Relaxed structures: Fm-3m LaMg3(111) on P21/c La2SiO5(010)

5 cells of LaMg3(111) on 2 of La2SiO5(010), with [1-21] along [100]; the film is strained by +1.8% and +0.3% in the plane and −0.2% along its normal. The learned potential PET-MAD placed the film on the substrate, for up to three pairs of terminations. DFT then relaxed up to 6 Å on each side of the interface, with the rest of the substrate held and the rest of the film rigid, and the same atoms of each slab alone.

The interface (55 La, 45 Mg, 100 O and 20 Si atoms), relaxed in r2SCAN+rVV10:
220
Lattice="-2.962 8.7938 0 -14.0234 0 0 0 0 44.8" pbc="T T F"
O -14.304 3.738 6.598
O -7.292 3.738 6.598
O -14.206 1.078 7.384
O -7.194 1.078 7.384
O -12.997 7.808 7.394
O -5.986 7.808 7.394
La -15.125 8.633 7.441
La -8.114 8.633 7.441
La -13.105 5.48 7.645
La -6.093 5.48 7.645
Si -14.403 2.646 7.752
Si -7.391 2.646 7.752
O -15.271 6.298 7.829
O -8.259 6.298 7.829
O -10.758 5.423 8.182
O -3.746 5.423 8.182
O -8.732 2.623 8.751
O -1.72 2.623 8.751
O -13.217 3.132 8.81
O -6.206 3.132 8.81
Si -9.469 6.111 8.899
Si -2.457 6.111 8.899
La -8.865 0.142 9.077
La -1.853 0.142 9.077
O -11.228 0.94 9.198
O -4.216 0.94 9.198
O -9.674 7.703 9.312
O -2.663 7.703 9.312
La -10.927 3.392 9.591
La -3.915 3.392 9.591
O -9.116 5.214 10.2
O -2.104 5.214 10.2
O -12.694 5.254 10.235
O -5.683 5.254 10.235
La -14.498 3.397 10.957
La -7.487 3.397 10.957
La -12.448 0.075 11.142
La -5.437 0.075 11.142
O -7.677 0.999 11.118
O -0.666 0.999 11.118
O -13.076 7.767 11.094
O -6.064 7.767 11.094
Si -12.902 6.204 11.515
Si -5.89 6.204 11.515
O -12.306 2.571 11.57
O -5.294 2.571 11.57
O -9.832 3.191 11.834
O -2.82 3.191 11.834
O -14.154 5.59 12.374
O -7.142 5.59 12.374
O -11.675 6.218 12.624
O -4.664 6.218 12.624
Si -11.109 2.626 12.678
Si -4.097 2.626 12.678
O -16.326 7.8 13.041
O -9.314 7.8 13.041
La -11.579 8.693 13.028
La -4.567 8.693 13.028
O -10.912 1.05 13.086
O -3.9 1.05 13.086
La -9.478 5.372 13.248
La -2.466 5.372 13.248
O -11.347 3.582 13.949
O -4.335 3.582 13.949
O -14.853 3.582 13.988
O -7.841 3.582 13.988
La -12.984 5.372 14.689
La -5.972 5.372 14.689
O -7.406 1.05 14.85
O -0.394 1.05 14.85
O -12.82 7.8 14.895
O -5.808 7.8 14.895
La -15.085 8.693 14.909
La -8.073 8.693 14.909
Si -14.614 2.626 15.259
Si -7.603 2.626 15.259
O -15.181 6.218 15.313
O -8.17 6.218 15.313
O -10.648 5.59 15.563
O -3.637 5.59 15.563
O -13.349 3.204 16.125
O -6.337 3.204 16.125
O -8.816 2.575 16.374
O -1.804 2.575 16.374
Si -9.383 6.167 16.428
Si -2.371 6.167 16.428
La -8.912 0.101 16.779
La -1.9 0.101 16.779
O -11.177 0.994 16.792
O -4.165 0.994 16.792
O -16.591 7.744 16.837
O -9.579 7.744 16.837
La -11.013 3.422 16.998
La -4.002 3.422 16.998
O -12.65 5.212 17.739
O -9.144 5.212 17.7
O -5.638 5.212 17.739
O -2.132 5.212 17.7
La -14.519 3.422 18.44
La -7.508 3.422 18.44
O -7.671 0.994 18.646
O -0.659 0.994 18.646
O -13.085 7.744 18.601
O -6.074 7.744 18.601
La -12.418 0.101 18.659
La -5.406 0.101 18.659
Si -12.888 6.167 19.01
Si -5.877 6.167 19.01
O -12.322 2.575 19.064
O -5.31 2.575 19.064
O -9.843 3.204 19.314
O -2.831 3.204 19.314
O -14.159 5.611 19.873
O -7.132 5.553 19.872
O -11.673 6.235 20.113
O -4.671 6.226 20.125
Si -11.106 2.607 20.171
Si -4.096 2.622 20.177
O -16.319 7.772 20.546
O -9.311 7.825 20.546
La -4.555 8.701 20.538
O -10.91 1.046 20.613
O -3.901 1.052 20.596
La -11.545 8.729 20.598
La -9.465 5.405 20.672
La -2.498 5.349 20.762
O -14.837 3.51 21.358
O -11.346 3.563 21.443
O -4.348 3.586 21.437
O -7.96 3.585 21.723
La -13.005 5.42 22.121
La -5.97 5.376 22.206
O -14.318 1.045 22.359
O -7.289 1.078 22.447
O -5.77 7.849 22.409
O -12.78 7.832 22.467
La -15.076 8.583 22.458
La -8.039 8.711 22.475
Si -14.607 2.628 22.68
O -15.254 6.122 22.848
O -8.173 6.272 22.761
Si -7.525 2.622 22.944
O -10.657 5.671 22.862
O -3.745 5.66 23.098
O -13.364 3.33 23.52
O -6.283 3.345 23.747
O -1.812 2.565 23.762
Si -9.418 6.154 23.802
La -10.887 3.266 23.976
Si -2.455 6.146 23.974
O -8.665 2.407 24.124
La -1.782 0.063 24.277
O -11.201 0.947 24.312
O -4.101 0.866 24.388
O -16.554 7.725 24.422
La -8.924 0.013 24.483
O -9.61 7.613 24.486
La -3.989 3.228 24.631
O -9.321 5.026 24.96
O -2.29 5.059 25.151
La -14.394 3.862 25.689
La -7.711 3.665 26.203
La -12.495 0.481 26.267
La -7.659 8.355 26.343
La -10.894 6.133 26.712
Mg -5.365 5.841 27.287
Mg -1.771 1.449 27.551
Mg -14.055 6.744 27.594
Mg -7.259 0.603 27.707
Mg -10.833 3.073 27.651
Mg -4.744 2.462 28.508
Mg -9.844 0.479 28.863
Mg -2.561 4.712 28.946
Mg -8.492 5.919 28.933
Mg -3.508 7.705 28.884
Mg -13.46 4.096 28.971
Mg -6.517 8.32 29.611
Mg -12.671 1.222 29.678
Mg -7.638 2.982 29.696
Mg -11.577 6.53 29.895
La -5.524 5.33 30.741
La -6.57 0.068 30.848
La -1.644 1.921 30.839
La -14.687 7.013 30.805
La -10.603 3.591 30.88
Mg -9.644 0.666 31.974
Mg -4.627 2.425 31.974
Mg -13.634 4.184 31.974
Mg -8.617 5.943 31.974
Mg -3.6 7.702 31.974
Mg -12.633 1.25 33.064
Mg -7.616 3.008 33.064
Mg -2.599 4.767 33.064
Mg -11.606 6.526 33.064
Mg -6.589 8.285 33.064
Mg -6.627 0.071 34.052
Mg -1.61 1.83 34.052
Mg -10.616 3.588 34.052
Mg -5.599 5.347 34.052
Mg -14.606 7.106 34.052
La -9.643 0.658 35.229
La -4.626 2.417 35.229
La -13.632 4.176 35.229
La -8.615 5.934 35.229
La -3.598 7.693 35.229
Mg -12.657 1.251 36.761
Mg -7.64 3.01 36.761
Mg -2.623 4.769 36.761
Mg -11.629 6.527 36.761
Mg -6.612 8.286 36.761
Mg -6.656 0.081 37.066
Mg -1.639 1.84 37.066
Mg -10.646 3.599 37.066
Mg -5.629 5.357 37.066
Mg -14.635 7.116 37.066
Mg -9.659 0.666 38.312
Mg -4.642 2.425 38.312
Mg -13.649 4.184 38.312
Mg -8.632 5.942 38.312
Mg -3.615 7.701 38.312

The strained slab of Fm-3m LaMg3(111) alone (15 La and 45 Mg atoms), relaxed in r2SCAN+rVV10:
60
Lattice="-2.962 8.7938 0 -14.0234 0 0 0 0 25.6" pbc="T T F"
La -12.639 1.234 6.919
La -7.644 3.003 6.918
La -2.598 4.756 6.92
La -11.617 6.518 6.918
La -6.59 8.271 6.925
Mg -6.653 0.081 7.993
Mg -1.629 1.836 8.002
Mg -10.641 3.599 8.001
Mg -5.614 5.355 7.992
Mg -14.628 7.117 7.992
Mg -9.659 0.643 8.994
Mg -4.642 2.402 8.989
Mg -13.642 4.163 8.992
Mg -8.624 5.922 8.994
Mg -3.609 7.68 8.995
Mg -12.653 1.222 10.13
Mg -7.637 2.982 10.128
Mg -2.619 4.744 10.129
Mg -11.617 6.502 10.13
Mg -6.6 8.257 10.132
La -6.651 0.057 11.186
La -1.643 1.818 11.186
La -10.651 3.568 11.19
La -5.632 5.323 11.188
La -14.633 7.081 11.188
Mg -9.678 0.657 12.305
Mg -4.661 2.416 12.305
Mg -13.667 4.175 12.305
Mg -8.65 5.933 12.305
Mg -3.633 7.692 12.305
Mg -12.667 1.24 13.395
Mg -7.65 2.999 13.395
Mg -2.633 4.758 13.395
Mg -11.639 6.516 13.395
Mg -6.622 8.275 13.395
Mg -6.66 0.061 14.383
Mg -1.643 1.82 14.383
Mg -10.65 3.579 14.383
Mg -5.633 5.338 14.383
Mg -14.639 7.097 14.383
La -9.676 0.649 15.56
La -4.659 2.407 15.56
La -13.666 4.166 15.56
La -8.649 5.925 15.56
La -3.632 7.684 15.56
Mg -12.69 1.242 17.091
Mg -7.673 3.001 17.091
Mg -2.656 4.759 17.091
Mg -11.662 6.518 17.091
Mg -6.646 8.277 17.091
Mg -6.69 0.072 17.397
Mg -1.673 1.83 17.397
Mg -10.679 3.589 17.397
Mg -5.662 5.348 17.397
Mg -14.668 7.107 17.397
Mg -9.693 0.657 18.643
Mg -4.676 2.416 18.643
Mg -13.682 4.174 18.643
Mg -8.665 5.933 18.643
Mg -3.648 7.692 18.643

The interface (55 La, 45 Mg, 100 O and 20 Si atoms), relaxed in r2SCAN+rVV10:
220
Lattice="-2.962 8.7938 0 -14.0234 0 0 0 0 44.8" pbc="T T F"
O -14.304 3.738 6.676
O -7.292 3.738 6.676
O -14.206 1.078 7.462
O -7.194 1.078 7.462
O -12.997 7.808 7.472
O -5.986 7.808 7.472
La -15.125 8.633 7.519
La -8.114 8.633 7.519
La -13.105 5.48 7.723
La -6.093 5.48 7.723
Si -14.403 2.646 7.83
Si -7.391 2.646 7.83
O -15.271 6.298 7.907
O -8.259 6.298 7.907
O -10.758 5.423 8.26
O -3.746 5.423 8.26
O -8.732 2.623 8.828
O -1.72 2.623 8.828
O -13.217 3.132 8.887
O -6.206 3.132 8.887
Si -9.469 6.111 8.977
Si -2.457 6.111 8.977
La -8.865 0.142 9.155
La -1.853 0.142 9.155
O -11.228 0.94 9.276
O -4.216 0.94 9.276
O -9.674 7.703 9.389
O -2.663 7.703 9.389
La -10.927 3.392 9.669
La -3.915 3.392 9.669
O -9.116 5.214 10.277
O -2.104 5.214 10.277
O -12.694 5.254 10.313
O -5.683 5.254 10.313
La -14.498 3.397 11.035
La -7.487 3.397 11.035
La -12.448 0.075 11.22
La -5.437 0.075 11.22
O -7.677 0.999 11.196
O -0.666 0.999 11.196
O -13.076 7.767 11.172
O -6.064 7.767 11.172
O -12.306 2.571 11.648
O -5.294 2.571 11.648
Si -12.902 6.204 11.593
Si -5.89 6.204 11.593
O -9.832 3.191 11.912
O -2.82 3.191 11.912
O -14.154 5.59 12.452
O -7.142 5.59 12.452
O -11.675 6.218 12.701
O -4.664 6.218 12.701
Si -11.109 2.626 12.755
Si -4.097 2.626 12.755
O -16.326 7.8 13.119
O -9.314 7.8 13.119
La -11.579 8.693 13.106
La -4.567 8.693 13.106
O -10.912 1.05 13.164
O -3.9 1.05 13.164
La -9.478 5.372 13.325
La -2.466 5.372 13.325
O -11.347 3.582 14.027
O -4.335 3.582 14.027
O -14.853 3.582 14.066
O -7.841 3.582 14.066
La -12.984 5.372 14.767
La -5.972 5.372 14.767
O -7.406 1.05 14.928
O -0.394 1.05 14.928
O -12.82 7.8 14.973
O -5.808 7.8 14.973
La -15.085 8.693 14.987
La -8.073 8.693 14.987
Si -14.614 2.626 15.337
Si -7.603 2.626 15.337
O -15.181 6.218 15.391
O -8.17 6.218 15.391
O -10.648 5.59 15.641
O -3.637 5.59 15.641
O -13.349 3.204 16.202
O -6.337 3.204 16.202
O -8.816 2.575 16.452
O -1.804 2.575 16.452
Si -9.383 6.167 16.506
Si -2.371 6.167 16.506
La -8.912 0.101 16.857
La -1.9 0.101 16.857
O -11.177 0.994 16.87
O -4.165 0.994 16.87
O -16.591 7.744 16.915
O -9.579 7.744 16.915
La -11.013 3.422 17.076
La -4.002 3.422 17.076
O -12.65 5.212 17.817
O -9.144 5.212 17.777
O -5.638 5.212 17.817
O -2.132 5.212 17.777
La -14.519 3.422 18.518
La -7.508 3.422 18.518
La -12.418 0.101 18.737
La -5.406 0.101 18.737
O -7.671 0.994 18.724
O -0.659 0.994 18.724
O -13.085 7.744 18.679
O -6.074 7.744 18.679
O -12.322 2.575 19.142
O -5.31 2.575 19.142
Si -12.888 6.167 19.088
Si -5.877 6.167 19.088
O -9.843 3.204 19.392
O -2.831 3.204 19.392
O -14.154 5.588 19.941
O -7.125 5.514 19.96
Si -4.102 2.629 20.243
O -11.663 6.243 20.182
O -4.695 6.274 20.23
Si -11.107 2.622 20.252
O -16.333 7.816 20.637
O -10.922 1.072 20.726
O -3.896 1.076 20.713
O -9.295 7.877 20.661
La -11.557 8.744 20.666
La -4.535 8.747 20.681
La -2.529 5.338 20.753
La -9.452 5.469 20.798
O -4.401 3.664 21.406
O -14.915 3.476 21.475
O -11.341 3.616 21.511
O -8.16 3.63 22.092
La -13.031 5.422 22.17
La -5.967 5.36 22.325
O -12.819 7.786 22.496
O -14.286 1.093 22.552
O -7.364 1.075 22.561
O -5.701 7.905 22.618
La -15.108 8.598 22.614
La -7.986 8.789 22.641
Si -14.633 2.675 22.844
O -15.279 6.104 22.77
O -8.151 6.37 22.792
O -10.663 5.83 23.057
Si -7.502 2.61 23.173
O -3.705 5.329 23.179
O -6.053 3.195 23.643
O -13.443 3.5 23.651
O -1.832 2.557 23.948
La -10.725 3.338 23.922
Si -2.426 5.982 23.905
Si -9.326 6.222 23.934
O -10.935 1.08 24.171
O -2.69 7.51 24.394
La -11.76 8.697 24.415
La -1.733 0.125 24.529
O -8.491 2.373 24.469
O -9.393 7.721 24.579
O -4.071 0.837 24.772
La -4.004 3.245 24.838
O -9.106 4.989 24.929
O -2.048 5.061 25.186
Mg -14.409 3.88 25.481
Mg -11.578 0.881 26.066
La -7.962 8.428 26.59
La -8.397 3.717 26.733
La -2.4 6.908 26.883
Mg -5.652 5.727 27.023
Mg -11.868 4.013 27.208
Mg -7.891 0.565 27.646
La -13.164 7.055 27.995
La -13.913 1.5 28.156
Mg -5.6 2.798 28.582
Mg -10.01 6.309 28.809
Mg -5.158 8.078 28.826
Mg -10.64 1.484 28.865
Mg -15.023 4.485 28.904
Mg -7.041 5.746 29.882
Mg -2.881 2.195 30.065
Mg -12.048 4.051 30.17
Mg -15.85 7.645 30.192
Mg -3.957 5.193 30.304
Mg -8.045 0.399 30.376
Mg -7.94 8.723 30.518
Mg -8.933 3.463 30.622
Mg -13.998 1.713 31.25
Mg -12.932 6.918 31.172
La -10.959 1.097 32.161
La -5.942 2.856 32.161
La -14.949 4.614 32.161
La -9.932 6.373 32.161
La -4.915 8.132 32.161
Mg -7.944 0.507 33.222
Mg -2.926 2.266 33.222
Mg -11.933 4.024 33.222
Mg -6.916 5.783 33.222
Mg -15.922 7.542 33.222
Mg -13.959 1.68 34.318
Mg -8.942 3.439 34.318
Mg -3.925 5.197 34.318
Mg -12.932 6.956 34.318
Mg -7.915 8.715 34.318
Mg -10.967 1.101 35.306
Mg -5.95 2.86 35.306
Mg -14.956 4.618 35.306
Mg -9.939 6.377 35.306
Mg -4.922 8.136 35.306
La -7.946 0.514 36.5
La -2.929 2.272 36.5
La -11.935 4.031 36.5
La -6.918 5.79 36.5
La -15.925 7.549 36.5
Mg -13.934 1.68 37.634
Mg -8.917 3.438 37.634
Mg -3.9 5.197 37.634
Mg -12.906 6.956 37.634
Mg -7.889 8.715 37.634
Mg -10.926 1.091 38.231
Mg -5.909 2.85 38.231
Mg -14.915 4.609 38.231
Mg -9.898 6.367 38.231
Mg -4.881 8.126 38.231

The strained slab of Fm-3m LaMg3(111) alone (15 La and 45 Mg atoms), relaxed in r2SCAN+rVV10:
60
Lattice="-2.962 8.7938 0 -14.0234 0 0 0 0 25.6" pbc="T T F"
Mg -14.603 4.591 6.534
Mg -10.958 1.075 6.742
La -16.466 7.359 7.321
Mg -11.803 4.005 7.567
Mg -7.872 0.37 7.716
Mg -5.409 5.326 8.302
La -13.9 1.569 8.528
La -8.69 3.518 8.477
La -13.243 6.975 8.525
La -7.607 8.306 8.452
Mg -5.747 2.538 9.547
Mg -15.507 4.671 9.481
Mg -10.127 6.362 9.525
Mg -10.85 1.235 9.701
Mg -4.696 7.912 9.691
Mg -2.891 2.073 10.731
Mg -12.028 4.034 10.723
Mg -7.974 0.474 10.787
Mg -7.084 5.734 10.819
Mg -15.849 7.638 10.775
Mg -3.973 5.146 11.331
Mg -7.948 8.697 11.716
Mg -13.974 1.654 11.782
Mg -9.009 3.387 11.752
Mg -12.945 6.945 11.767
La -10.986 1.061 12.864
La -5.969 2.82 12.864
La -14.975 4.578 12.864
La -9.958 6.337 12.864
La -4.941 8.096 12.864
Mg -7.97 0.471 13.925
Mg -2.953 2.229 13.925
Mg -11.96 3.988 13.925
Mg -6.943 5.747 13.925
Mg -15.949 7.506 13.925
Mg -13.986 1.644 15.021
Mg -8.969 3.403 15.021
Mg -3.952 5.161 15.021
Mg -12.958 6.92 15.021
Mg -7.941 8.679 15.021
Mg -10.993 1.065 16.008
Mg -5.976 2.823 16.008
Mg -14.983 4.582 16.008
Mg -9.966 6.341 16.008
Mg -4.949 8.1 16.008
La -7.972 0.477 17.203
La -2.955 2.236 17.203
La -11.962 3.995 17.203
La -6.945 5.754 17.203
La -15.951 7.513 17.203
Mg -13.96 1.643 18.337
Mg -8.943 3.402 18.337
Mg -3.926 5.161 18.337
Mg -12.933 6.92 18.337
Mg -7.916 8.678 18.337
Mg -10.952 1.055 18.934
Mg -5.935 2.813 18.934
Mg -14.942 4.572 18.934
Mg -9.925 6.331 18.934
Mg -4.908 8.09 18.934

The interface (55 La, 45 Mg, 100 O and 20 Si atoms), relaxed in r2SCAN+rVV10:
220
Lattice="-2.962 8.7938 0 -14.0234 0 0 0 0 44.8" pbc="T T F"
O -14.304 3.738 6.746
O -7.292 3.738 6.746
O -14.206 1.078 7.533
O -7.194 1.078 7.533
O -12.997 7.808 7.542
O -5.986 7.808 7.542
La -15.125 8.633 7.59
La -8.114 8.633 7.59
La -13.105 5.48 7.793
La -6.093 5.48 7.793
Si -14.403 2.646 7.9
Si -7.391 2.646 7.9
O -15.271 6.298 7.978
O -8.259 6.298 7.978
O -10.758 5.423 8.33
O -3.746 5.423 8.33
O -8.732 2.623 8.899
O -1.72 2.623 8.899
O -13.217 3.132 8.958
O -6.206 3.132 8.958
Si -9.469 6.111 9.048
Si -2.457 6.111 9.048
La -8.865 0.142 9.225
La -1.853 0.142 9.225
O -11.228 0.94 9.347
O -4.216 0.94 9.347
O -9.674 7.703 9.46
O -2.663 7.703 9.46
La -10.927 3.392 9.739
La -3.915 3.392 9.739
O -9.116 5.214 10.348
O -2.104 5.214 10.348
O -12.694 5.254 10.384
O -5.683 5.254 10.384
La -14.498 3.397 11.105
La -7.487 3.397 11.105
O -13.076 7.767 11.242
O -6.064 7.767 11.242
La -12.448 0.075 11.29
La -5.437 0.075 11.29
O -7.677 0.999 11.267
O -0.666 0.999 11.267
O -12.306 2.571 11.718
O -5.294 2.571 11.718
Si -12.902 6.204 11.664
Si -5.89 6.204 11.664
O -9.832 3.191 11.982
O -2.82 3.191 11.982
O -14.154 5.59 12.522
O -7.142 5.59 12.522
Si -11.109 2.626 12.826
Si -4.097 2.626 12.826
O -11.675 6.218 12.772
O -4.664 6.218 12.772
O -10.912 1.05 13.235
O -3.9 1.05 13.235
O -16.326 7.8 13.19
O -9.314 7.8 13.19
La -11.579 8.693 13.176
La -4.567 8.693 13.176
La -9.478 5.372 13.396
La -2.466 5.372 13.396
O -14.853 3.582 14.136
O -11.347 3.582 14.097
O -7.841 3.582 14.136
O -4.335 3.582 14.097
La -12.984 5.372 14.838
La -5.972 5.372 14.838
O -7.406 1.05 14.998
O -0.394 1.05 14.998
O -12.82 7.8 15.044
O -5.808 7.8 15.044
La -15.085 8.693 15.057
La -8.073 8.693 15.057
Si -14.614 2.626 15.407
Si -7.603 2.626 15.407
O -15.181 6.218 15.461
O -8.17 6.218 15.461
O -10.648 5.59 15.711
O -3.637 5.59 15.711
O -13.349 3.204 16.273
O -6.337 3.204 16.273
O -8.816 2.575 16.523
O -1.804 2.575 16.523
Si -9.383 6.167 16.577
Si -2.371 6.167 16.577
La -8.912 0.101 16.927
La -1.9 0.101 16.927
O -11.177 0.994 16.941
O -4.165 0.994 16.941
O -16.591 7.744 16.986
O -9.579 7.744 16.986
La -11.013 3.422 17.147
La -4.002 3.422 17.147
O -9.144 5.212 17.848
O -2.132 5.212 17.848
O -12.65 5.212 17.887
O -5.638 5.212 17.887
La -14.519 3.422 18.588
La -7.508 3.422 18.588
O -13.085 7.744 18.749
O -6.074 7.744 18.749
La -12.418 0.101 18.808
La -5.406 0.101 18.808
O -7.671 0.994 18.794
O -0.659 0.994 18.794
O -12.322 2.575 19.212
O -5.31 2.575 19.212
Si -12.888 6.167 19.158
Si -5.877 6.167 19.158
O -9.843 3.204 19.462
O -2.831 3.204 19.462
O -14.159 5.591 20.012
O -7.141 5.583 20.013
Si -11.099 2.582 20.319
Si -4.096 2.611 20.334
O -11.682 6.212 20.272
O -4.67 6.232 20.27
O -10.88 1.004 20.695
O -3.906 1.042 20.748
O -16.339 7.806 20.678
O -9.315 7.791 20.68
La -11.518 8.713 20.731
La -4.559 8.731 20.704
La -9.473 5.373 20.811
La -2.485 5.385 20.862
O -11.375 3.453 21.638
O -7.883 3.524 21.624
O -14.869 3.552 21.646
O -4.323 3.564 21.62
La -13.001 5.389 22.252
La -5.98 5.429 22.308
O -14.278 1.093 22.559
O -7.28 1.069 22.551
O -5.743 7.827 22.582
La -15.038 8.633 22.555
O -12.716 7.833 22.663
La -8.062 8.664 22.701
Si -7.578 2.63 22.924
Si -14.545 2.663 22.945
O -15.193 6.217 22.87
O -8.226 6.17 22.862
O -10.716 5.476 23.087
O -3.662 5.684 23.159
O -13.359 3.439 23.799
O -6.412 3.394 23.813
Si -9.467 6.101 23.924
Si -2.355 6.168 24.032
O -8.767 2.475 24.062
O -1.657 2.549 24.121
O -3.948 1.107 24.231
La -11.025 3.186 24.389
La -3.939 3.333 24.405
O -9.747 7.615 24.396
La -1.845 0.109 24.459
O -11.176 0.879 24.475
O -16.459 7.727 24.53
La -8.851 0.024 24.603
O -9.232 5.023 25.119
O -2.118 5.024 25.122
Mg -14.741 3.733 25.635
Mg -7.6 3.767 25.555
Mg -15.185 8.745 25.959
Mg -6.094 6.503 26.423
Mg -10.32 5.599 26.703
Mg -13.53 6.228 27.407
Mg -0.63 0.957 27.706
Mg -4.775 4.294 27.719
Mg -8.61 7.902 27.719
Mg -3.628 1.417 27.843
Mg -9.635 2.556 27.764
Mg -2.736 6.734 27.9
Mg -12.614 3.287 27.965
Mg -11.607 8.398 28.311
Mg -7.724 5.009 28.537
La -11.737 0.257 29.384
La -6.633 2.013 29.409
La -1.707 3.785 29.369
La -5.612 7.444 29.518
La -10.698 5.52 29.717
Mg -13.737 6.16 30.559
Mg -0.663 0.951 30.671
Mg -9.655 2.572 30.68
Mg -4.725 4.431 30.662
Mg -8.68 7.907 30.679
Mg -3.701 1.466 31.706
Mg -12.708 3.224 31.706
Mg -7.691 4.983 31.706
Mg -2.674 6.742 31.706
Mg -11.68 8.501 31.706
Mg -11.707 0.29 32.797
Mg -6.69 2.049 32.797
Mg -1.673 3.808 32.797
Mg -10.679 5.566 32.797
Mg -5.662 7.325 32.797
La -0.701 0.878 33.815
La -9.708 2.637 33.815
La -4.691 4.396 33.815
La -13.697 6.154 33.815
La -8.68 7.913 33.815
Mg -3.722 1.47 34.901
Mg -12.728 3.228 34.901
Mg -7.711 4.987 34.901
Mg -2.694 6.746 34.901
Mg -11.701 8.505 34.901
Mg -11.728 0.296 36.024
Mg -6.711 2.055 36.024
Mg -1.694 3.814 36.024
Mg -10.701 5.572 36.024
Mg -5.684 7.331 36.024
Mg -0.703 0.879 36.972
Mg -9.71 2.638 36.972
Mg -4.693 4.397 36.972
Mg -13.699 6.155 36.972
Mg -8.682 7.914 36.972
La -3.716 1.467 38.087
La -12.722 3.226 38.087
La -7.705 4.985 38.087
La -2.689 6.744 38.087
La -11.695 8.502 38.087

The strained slab of Fm-3m LaMg3(111) alone (15 La and 45 Mg atoms), relaxed in r2SCAN+rVV10:
60
Lattice="-2.962 8.7938 0 -14.0234 0 0 0 0 25.6" pbc="T T F"
Mg -11.696 0.276 7.005
Mg -6.681 2.036 7.004
Mg -1.661 3.796 7.004
Mg -10.669 5.549 7.005
Mg -5.649 7.305 7.005
Mg -0.675 0.855 8.168
Mg -9.682 2.615 8.168
Mg -4.666 4.372 8.167
Mg -13.672 6.131 8.167
Mg -8.654 7.888 8.168
Mg -3.681 1.437 8.499
Mg -12.687 3.196 8.51
Mg -7.67 4.954 8.516
Mg -2.654 6.714 8.509
Mg -11.661 8.473 8.503
La -11.705 0.264 10.042
La -6.687 2.02 10.042
La -1.675 3.779 10.041
La -10.68 5.542 10.042
La -5.663 7.303 10.041
Mg -0.7 0.864 11.2
Mg -9.707 2.623 11.199
Mg -4.694 4.383 11.198
Mg -13.7 6.138 11.199
Mg -8.681 7.897 11.201
Mg -3.705 1.446 12.245
Mg -12.711 3.205 12.245
Mg -7.694 4.964 12.245
Mg -2.678 6.723 12.245
Mg -11.684 8.481 12.245
Mg -11.71 0.271 13.336
Mg -6.693 2.03 13.336
Mg -1.677 3.788 13.336
Mg -10.683 5.547 13.336
Mg -5.666 7.306 13.336
La -0.705 0.859 14.354
La -9.711 2.618 14.354
La -4.694 4.376 14.354
La -13.701 6.135 14.354
La -8.684 7.894 14.354
Mg -3.725 1.45 15.44
Mg -12.732 3.209 15.44
Mg -7.715 4.968 15.44
Mg -2.698 6.727 15.44
Mg -11.704 8.486 15.44
Mg -11.732 0.277 16.563
Mg -6.715 2.036 16.563
Mg -1.698 3.794 16.563
Mg -10.704 5.553 16.563
Mg -5.687 7.312 16.563
Mg -0.707 0.86 17.511
Mg -9.713 2.619 17.511
Mg -4.696 4.377 17.511
Mg -13.703 6.136 17.511
Mg -8.686 7.895 17.511
La -3.72 1.448 18.626
La -12.726 3.207 18.626
La -7.709 4.966 18.626
La -2.692 6.724 18.626
La -11.699 8.483 18.626
